Relaxed structures from a DFT study of these cases:
- the etch step (*Ge)(*GeF)(*Si)SiF + F2(g) → (*Ge)(*GeF)SiF2 + *SiF (F2 breaking the Si-Si back bond) on Si0.5Ge0.5(100)-(2×1), with one F on each dimer atom
- the etch step F2(g) → F (on a further Si) + F (on the site's own Si and its neighbour Ge), with the surface's Si-Ge parted (the first reaction of F2 near the Si-Si back bond of (*Ge)(*GeF)(*Si)SiF) on Si0.5Ge0.5(100)-(2×1), with one F on each dimer atom

They can include metastable forms, forms that only their symmetry keeps from distorting, and reference structures, such as a clean host or a free molecule. Many lattices were held, and may come from another functional. Learned potentials proposed many of the starting structures, and made any amorphous part.

A slab (10 F, 28 Ge, 16 H and 28 Si atoms), relaxed in r2SCAN+rVV10 with the first 32 atoms held:
82
Lattice="11.0667 0 0 0 11.0667 0 0 0 25" pbc="T T F"
H 3.598 0.842 6.015
H 9.121 0.841 6.005
H 4.704 1.916 6.021
H 10.257 1.954 6.036
H 0.807 3.582 6.037
H 6.372 3.599 6.016
H 1.93 4.685 6.029
H 7.483 4.721 6.046
H 9.133 6.326 6.044
H 3.584 6.371 6
H 4.724 7.489 6.036
H 10.237 7.505 6.044
H 0.831 9.102 6.049
H 6.342 9.119 6.042
H 1.928 10.234 6.016
H 7.467 10.225 6.018
Ge 2.767 0 6.959
Ge 8.3 0 6.959
Si 0 2.767 6.959
Ge 5.533 2.767 6.959
Ge 2.767 5.533 6.959
Si 8.3 5.533 6.959
Si 0 8.3 6.959
Si 5.533 8.3 6.959
Si 1.383 1.383 8.343
Ge 6.917 1.383 8.343
Si 4.15 4.15 8.343
Ge 9.683 4.15 8.343
Si 1.383 6.917 8.343
Si 6.917 6.917 8.343
Ge 4.15 9.683 8.343
Ge 9.683 9.683 8.343
Si 2.725 2.808 9.673
Si 0.053 5.516 9.706
Ge 5.541 5.522 9.729
Ge 2.75 8.279 9.744
Si 8.26 8.301 9.687
Si 5.543 11.057 9.721
Ge -0.001 0.042 9.767
Ge 8.328 2.743 9.792
Ge 4.116 1.397 11.009
Ge 9.667 6.903 11.001
Si 1.368 4.124 11.126
Si 6.934 4.153 11.09
Si 1.396 9.698 11.075
Si 9.714 1.401 11.227
Ge 4.159 6.911 11.211
Ge 6.91 9.675 11.158
Ge 5.534 2.775 12.43
Si 8.286 5.536 12.38
Ge 11.056 8.323 12.406
Si 2.761 11.059 12.379
Ge 8.336 0.001 12.633
Si 0.035 2.766 12.564
Ge 2.732 5.48 12.609
Si 5.538 8.306 12.606
Si 1.426 1.299 13.827
Si 6.964 6.857 13.821
Si 4.106 9.755 13.817
Ge 9.656 4.218 13.872
Si 9.765 9.645 13.934
Ge 6.838 1.4 13.992
Ge 4.206 4.108 14.006
Ge 1.303 6.943 13.954
Si 5.004 0.392 15.142
Ge 3.263 2.148 15.135
Si 6.044 5.143 15.138
Ge 8.8 7.772 15.076
Ge 2.259 8.884 15.076
Si 0.493 10.613 15.093
Ge 7.754 3.351 15.152
Si 10.536 6.027 15.16
F 5.7 5.692 16.598
F 5.362 10.914 16.6
F 0.148 11.04 16.591
F 10.877 5.619 16.662
F 8.283 8.189 16.694
F 2.737 8.526 16.721
F 2.723 2.523 16.755
F 8.257 2.99 16.786
F 5.45 3.487 17.715
F 5.487 2.083 17.773

A slab (10 F, 28 Ge, 16 H and 28 Si atoms), relaxed in r2SCAN+rVV10 with the first 32 atoms held:
82
Lattice="11.0667 0 0 0 11.0667 0 0 0 25" pbc="T T F"
H 3.598 0.842 6.015
H 9.121 0.841 6.005
H 4.704 1.916 6.021
H 10.257 1.954 6.036
H 0.807 3.582 6.037
H 6.372 3.599 6.016
H 1.93 4.685 6.029
H 7.483 4.721 6.046
H 9.133 6.326 6.044
H 3.584 6.371 6
H 4.724 7.489 6.036
H 10.237 7.505 6.044
H 0.831 9.102 6.049
H 6.342 9.119 6.042
H 1.928 10.234 6.016
H 7.467 10.225 6.018
Ge 2.767 0 6.959
Ge 8.3 0 6.959
Si 0 2.767 6.959
Ge 5.533 2.767 6.959
Ge 2.767 5.533 6.959
Si 8.3 5.533 6.959
Si 0 8.3 6.959
Si 5.533 8.3 6.959
Si 1.383 1.383 8.343
Ge 6.917 1.383 8.343
Si 4.15 4.15 8.343
Ge 9.683 4.15 8.343
Si 1.383 6.917 8.343
Si 6.917 6.917 8.343
Ge 4.15 9.683 8.343
Ge 9.683 9.683 8.343
Si 2.726 2.807 9.673
Si 0.054 5.516 9.706
Ge 5.541 5.521 9.729
Ge 2.75 8.279 9.744
Si 8.26 8.3 9.687
Si 5.544 11.055 9.721
Ge -0.001 0.041 9.767
Ge 8.329 2.742 9.792
Ge 4.115 1.395 11.008
Ge 9.666 6.902 11
Si 1.368 4.122 11.125
Si 6.934 4.152 11.09
Si 1.395 9.697 11.075
Si 9.713 1.399 11.227
Ge 4.157 6.908 11.211
Ge 6.909 9.672 11.158
Ge 5.535 2.771 12.431
Si 8.287 5.534 12.379
Ge 11.055 8.321 12.406
Si 2.762 11.056 12.379
Si 0.037 2.763 12.564
Ge 2.732 5.474 12.61
Si 5.538 8.301 12.605
Ge 8.337 11.064 12.633
Si 1.426 1.294 13.828
Si 6.963 6.851 13.821
Si 4.107 9.751 13.815
Ge 9.658 4.216 13.871
Si 9.766 9.642 13.935
Ge 6.841 1.395 13.993
Ge 4.206 4.102 14.008
Ge 1.301 6.939 13.951
Si 5.004 0.387 15.142
Ge 3.264 2.142 15.137
Si 6.046 5.135 15.14
Ge 8.797 7.769 15.075
Ge 2.261 8.877 15.074
Si 0.495 10.608 15.095
Ge 7.757 3.344 15.151
Si 10.534 6.026 15.16
F 5.709 5.675 16.605
F 5.358 10.907 16.601
F 0.151 11.034 16.594
F 10.873 5.62 16.662
F 8.277 8.188 16.692
F 2.743 8.504 16.714
F 2.73 2.512 16.761
F 8.256 2.985 16.788
F 5.522 2.043 17.759
F 5.458 3.447 17.756

A slab (10 F, 28 Ge, 16 H and 28 Si atoms), relaxed in r2SCAN+rVV10 with the first 32 atoms held:
82
Lattice="11.0667 0 0 0 11.0667 0 0 0 25" pbc="T T F"
H 3.598 0.842 6.015
H 9.121 0.841 6.005
H 4.704 1.916 6.021
H 10.257 1.954 6.036
H 0.807 3.582 6.037
H 6.372 3.599 6.016
H 1.93 4.685 6.029
H 7.483 4.721 6.046
H 9.133 6.326 6.044
H 3.584 6.371 6
H 4.724 7.489 6.036
H 10.237 7.505 6.044
H 0.831 9.102 6.049
H 6.342 9.119 6.042
H 1.928 10.234 6.016
H 7.467 10.225 6.018
Ge 2.767 0 6.959
Ge 8.3 0 6.959
Si 0 2.767 6.959
Ge 5.533 2.767 6.959
Ge 2.767 5.533 6.959
Si 8.3 5.533 6.959
Si 0 8.3 6.959
Si 5.533 8.3 6.959
Si 1.383 1.383 8.343
Ge 6.917 1.383 8.343
Si 4.15 4.15 8.343
Ge 9.683 4.15 8.343
Si 1.383 6.917 8.343
Si 6.917 6.917 8.343
Ge 4.15 9.683 8.343
Ge 9.683 9.683 8.343
Si 2.741 2.8 9.671
Si 0.045 5.52 9.702
Ge 5.532 5.534 9.742
Ge 2.748 8.283 9.748
Si 8.261 8.291 9.685
Si 5.542 11.06 9.72
Ge 0.011 0.035 9.772
Ge 8.324 2.745 9.785
Ge 4.119 1.39 11.03
Ge 9.664 6.902 11.018
Si 1.385 4.138 11.093
Si 6.927 4.145 11.092
Ge 6.892 9.649 11.136
Si 1.414 9.707 11.094
Si 9.711 1.406 11.209
Ge 4.163 6.94 11.231
Si 8.246 5.541 12.394
Ge 0.001 8.319 12.414
Si 2.789 11.048 12.419
Si 0.066 2.769 12.511
Ge 5.552 2.769 12.457
Ge 2.725 5.491 12.594
Si 5.486 8.386 12.647
Ge 8.346 11.025 12.578
Si 1.405 1.298 13.808
Ge 9.769 4.309 13.813
Si 6.943 6.916 13.815
Si 9.768 9.643 13.929
Si 4.196 9.931 13.95
Ge 6.758 1.226 13.961
Ge 4.138 4.054 13.984
Ge 1.351 6.988 13.974
Ge 8.258 2.834 15.014
Si 5.73 5.402 15.136
Ge 8.796 7.789 15.09
Ge 2.321 8.946 15.076
Si 0.492 10.616 15.084
Ge 3.169 2.14 15.195
Si 10.58 6.089 15.186
Si 5.08 0.607 15.6
F 6.889 4.355 15.741
F 5.146 6.074 16.441
F 5.688 1.756 16.612
F 8.804 2.505 16.613
F 0.133 11.06 16.576
F 2.482 2.767 16.68
F 10.865 5.621 16.679
F 8.282 8.181 16.714
F 2.648 8.533 16.744
F 5.182 10.472 16.654

A slab (10 F, 28 Ge, 16 H and 28 Si atoms), relaxed in r2SCAN+rVV10 with the first 32 atoms held:
82
Lattice="11.0667 0 0 0 11.0667 0 0 0 25" pbc="T T F"
H 3.598 0.842 6.015
H 9.121 0.841 6.005
H 4.704 1.916 6.021
H 10.257 1.954 6.036
H 0.807 3.582 6.037
H 6.372 3.599 6.016
H 1.93 4.685 6.029
H 7.483 4.721 6.046
H 9.133 6.326 6.044
H 3.584 6.371 6
H 4.724 7.489 6.036
H 10.237 7.505 6.044
H 0.831 9.102 6.049
H 6.342 9.119 6.042
H 1.928 10.234 6.016
H 7.467 10.225 6.018
Ge 2.767 0 6.959
Ge 8.3 0 6.959
Si 0 2.767 6.959
Ge 5.533 2.767 6.959
Ge 2.767 5.533 6.959
Si 8.3 5.533 6.959
Si 0 8.3 6.959
Si 5.533 8.3 6.959
Si 1.383 1.383 8.343
Ge 6.917 1.383 8.343
Si 4.15 4.15 8.343
Ge 9.683 4.15 8.343
Si 1.383 6.917 8.343
Si 6.917 6.917 8.343
Ge 4.15 9.683 8.343
Ge 9.683 9.683 8.343
Si 2.726 2.805 9.671
Si 0.047 5.519 9.705
Ge 5.541 5.528 9.731
Ge 2.755 8.281 9.746
Si 8.254 8.3 9.688
Si 5.542 11.052 9.721
Ge 0.004 0.04 9.767
Ge 8.326 2.748 9.792
Ge 4.113 1.389 11.008
Ge 9.656 6.902 11.003
Si 1.369 4.128 11.115
Si 6.936 4.164 11.092
Si 1.407 9.702 11.078
Si 9.711 1.398 11.218
Ge 4.171 6.924 11.218
Ge 6.898 9.663 11.164
Ge 5.533 2.775 12.413
Si 8.274 5.549 12.403
Ge 11.055 8.324 12.389
Si 2.774 11.051 12.401
Si 0.036 2.765 12.546
Ge 2.737 5.487 12.588
Ge 8.329 11.06 12.616
Si 5.538 8.307 12.651
Si 1.421 1.309 13.818
Ge 9.666 4.21 13.859
Ge 1.308 6.944 13.929
Si 6.966 6.859 13.888
Si 9.762 9.644 13.911
Si 4.106 9.757 13.883
Ge 6.834 1.392 13.966
Ge 4.208 4.118 13.978
Ge 3.253 2.18 15.114
Ge 7.768 3.324 15.124
Si 10.566 6.007 15.142
Ge 8.857 7.761 15.081
Ge 2.205 8.895 15.075
Si 0.466 10.634 15.075
Si 4.997 0.443 15.157
Si 6.051 5.094 15.151
F 10.907 5.603 16.644
F 0.117 11.053 16.573
F 5.356 0.068 16.663
F 2.742 2.558 16.743
F 5.705 5.469 16.661
F 8.236 2.951 16.766
F 8.52 8.192 16.751
F 4.798 8.291 16.792
F 6.224 8.309 16.787
F 2.498 8.507 16.763

A slab (10 F, 28 Ge, 16 H and 28 Si atoms), relaxed in r2SCAN+rVV10 with the first 32 atoms held:
82
Lattice="11.0667 0 0 0 11.0667 0 0 0 25" pbc="T T F"
H 3.598 0.842 6.015
H 9.121 0.841 6.005
H 4.704 1.916 6.021
H 10.257 1.954 6.036
H 0.807 3.582 6.037
H 6.372 3.599 6.016
H 1.93 4.685 6.029
H 7.483 4.721 6.046
H 9.133 6.326 6.044
H 3.584 6.371 6
H 4.724 7.489 6.036
H 10.237 7.505 6.044
H 0.831 9.102 6.049
H 6.342 9.119 6.042
H 1.928 10.234 6.016
H 7.467 10.225 6.018
Ge 2.767 0 6.959
Ge 8.3 0 6.959
Si 0 2.767 6.959
Ge 5.533 2.767 6.959
Ge 2.767 5.533 6.959
Si 8.3 5.533 6.959
Si 0 8.3 6.959
Si 5.533 8.3 6.959
Si 1.383 1.383 8.343
Ge 6.917 1.383 8.343
Si 4.15 4.15 8.343
Ge 9.683 4.15 8.343
Si 1.383 6.917 8.343
Si 6.917 6.917 8.343
Ge 4.15 9.683 8.343
Ge 9.683 9.683 8.343
Si 5.531 0.017 9.704
Si 2.727 2.81 9.684
Si 0.069 5.509 9.721
Ge 5.538 5.519 9.729
Ge 2.756 8.262 9.746
Si 8.269 8.292 9.673
Ge 11.065 0.042 9.769
Ge 8.316 2.748 9.794
Ge 4.119 1.412 11.031
Ge 9.666 6.895 11.002
Si 6.907 4.144 11.104
Si 1.398 9.683 11.061
Ge 6.931 9.713 11.082
Si 9.708 1.412 11.22
Si 1.403 4.133 11.169
Ge 4.169 6.898 11.227
Si 8.253 5.54 12.378
Ge 0.008 8.298 12.4
Si 2.746 11.052 12.365
Ge 5.54 2.768 12.487
Si 5.54 8.399 12.51
Si 0.012 2.784 12.566
Ge 8.343 11.044 12.602
Ge 2.8 5.459 12.706
Si 7.023 7.048 13.703
Si 1.356 1.253 13.785
Si 4.098 9.753 13.801
Ge 9.621 4.245 13.881
Si 9.784 9.637 13.903
Ge 6.846 1.325 13.98
Ge 1.306 6.928 13.975
Ge 4.209 3.993 14.15
F 5.987 6.248 14.67
Si 4.976 0.368 15.15
Ge 3.16 2.028 15.105
Ge 8.819 7.816 15.083
Ge 2.255 8.881 15.068
Si 0.478 10.594 15.082
Ge 7.903 3.139 15.228
Si 10.519 6.042 15.18
Si 5.806 4.127 15.999
F 8.73 2.481 16.628
F 5.338 10.947 16.62
F 0.131 11.014 16.579
F 2.564 2.42 16.703
F 10.839 5.622 16.683
F 8.243 8.256 16.672
F 2.743 8.533 16.711
F 5.365 2.882 16.909
F 5.835 5.341 17.006
